Relaxed structures: Fm-3m Cu(111) on Pnma LaAsTe(101)

10 cells of Cu(111) on 1 of LaAsTe(101), with [1-21] along [010]; the film is strained by +3.2% and −4.3% in the plane and +0.5% along its normal. The learned potential PET-MAD placed the film on the substrate, for up to three pairs of terminations. DFT then relaxed up to 6 Å on each side of the interface, with the rest of the substrate held and the rest of the film rigid, and the same atoms of each slab alone.

The slab of Pnma LaAsTe(101) alone (16 As, 16 La and 16 Te atoms), relaxed in r2SCAN+rVV10:
48
Lattice="4.1834 0 0 0 13.0274 0 0 0 38.4" pbc="T T F"
Te 3.124 1.297 6.9
La 1.031 3.659 7.425
Te 1.055 6.737 8.139
As 3.126 10.321 8.961
La 1.04 12.833 9
As 3.119 4.44 9.527
As 1.038 2.943 10.21
La 3.142 7.63 10.438
As 1.037 10.194 10.489
Te 3.135 0.506 11.366
La 3.138 3.692 12.5
Te 1.046 6.168 12.557
Te 3.138 9.535 13.29
La 1.046 12.012 13.348
Te 1.046 2.138 14.45
As 3.138 5.563 15.267
La 1.046 8.066 15.306
As 3.138 12.712 15.752
As 1.046 11.23 16.377
La 3.138 2.849 16.823
As 1.046 5.352 16.862
Te 3.138 8.777 17.678
Te 1.046 1.379 18.838
La 3.138 11.931 18.781
Te 3.138 4.747 19.572
La 1.046 7.223 19.629
Te 1.046 10.376 20.731
As 3.138 0.774 21.548
La 1.046 3.278 21.587
As 3.138 7.924 22.032
As 1.046 6.442 22.658
As 1.046 0.564 23.143
La 3.138 11.088 23.104
Te 3.138 3.989 23.959
La 3.138 7.142 25.062
Te 1.046 9.618 25.119
La 1.046 2.435 25.91
Te 3.138 12.986 25.853
Te 1.046 5.608 26.989
As 3.138 8.967 27.855
La 1.046 11.535 27.955
As 3.136 3.142 28.246
As 1.041 1.619 28.93
La 3.137 6.263 29.343
As 1.046 8.815 29.45
Te 3.139 12.478 30.261
La 3.134 2.509 31.063
Te 1.043 4.875 31.503

The strained slab of Fm-3m Cu(111) alone (60 Cu atoms), relaxed in r2SCAN+rVV10:
60
Lattice="4.1834 0 0 0 13.0274 0 0 0 24" pbc="T T F"
Cu 0.594 1.151 6.871
Cu 2.686 2.454 6.871
Cu 0.594 3.757 6.871
Cu 2.686 5.059 6.871
Cu 0.594 6.362 6.871
Cu 2.686 7.665 6.871
Cu 0.594 8.968 6.871
Cu 2.686 10.27 6.871
Cu 0.594 11.573 6.871
Cu 2.686 12.876 6.871
Cu 2.1 1.151 8.91
Cu 0.009 2.454 8.91
Cu 2.1 3.756 8.91
Cu 0.009 5.059 8.91
Cu 2.1 6.362 8.91
Cu 0.009 7.665 8.91
Cu 2.1 8.967 8.91
Cu 0.009 10.27 8.91
Cu 2.1 11.573 8.91
Cu 0.009 12.876 8.91
Cu 3.618 1.151 10.959
Cu 1.526 2.454 10.959
Cu 3.618 3.756 10.959
Cu 1.526 5.059 10.959
Cu 3.618 6.362 10.959
Cu 1.526 7.665 10.959
Cu 3.618 8.967 10.959
Cu 1.526 10.27 10.959
Cu 3.618 11.573 10.959
Cu 1.526 12.876 10.959
Cu 0.918 1.151 13.018
Cu 3.01 2.454 13.018
Cu 0.918 3.756 13.018
Cu 3.01 5.059 13.018
Cu 0.918 6.362 13.018
Cu 3.01 7.665 13.018
Cu 0.918 8.967 13.018
Cu 3.01 10.27 13.018
Cu 0.918 11.573 13.018
Cu 3.01 12.876 13.018
Cu 2.423 1.153 15.056
Cu 0.331 2.456 15.056
Cu 2.423 3.758 15.056
Cu 0.331 5.061 15.056
Cu 2.423 6.364 15.056
Cu 0.331 7.667 15.056
Cu 2.423 8.969 15.056
Cu 0.331 10.272 15.056
Cu 2.423 11.575 15.056
Cu 0.331 12.878 15.056
Cu 3.921 1.151 17.089
Cu 1.83 2.454 17.089
Cu 3.921 3.757 17.089
Cu 1.83 5.059 17.089
Cu 3.921 6.362 17.089
Cu 1.83 7.665 17.089
Cu 3.921 8.968 17.089
Cu 1.83 10.27 17.089
Cu 3.921 11.573 17.089
Cu 1.83 12.876 17.089
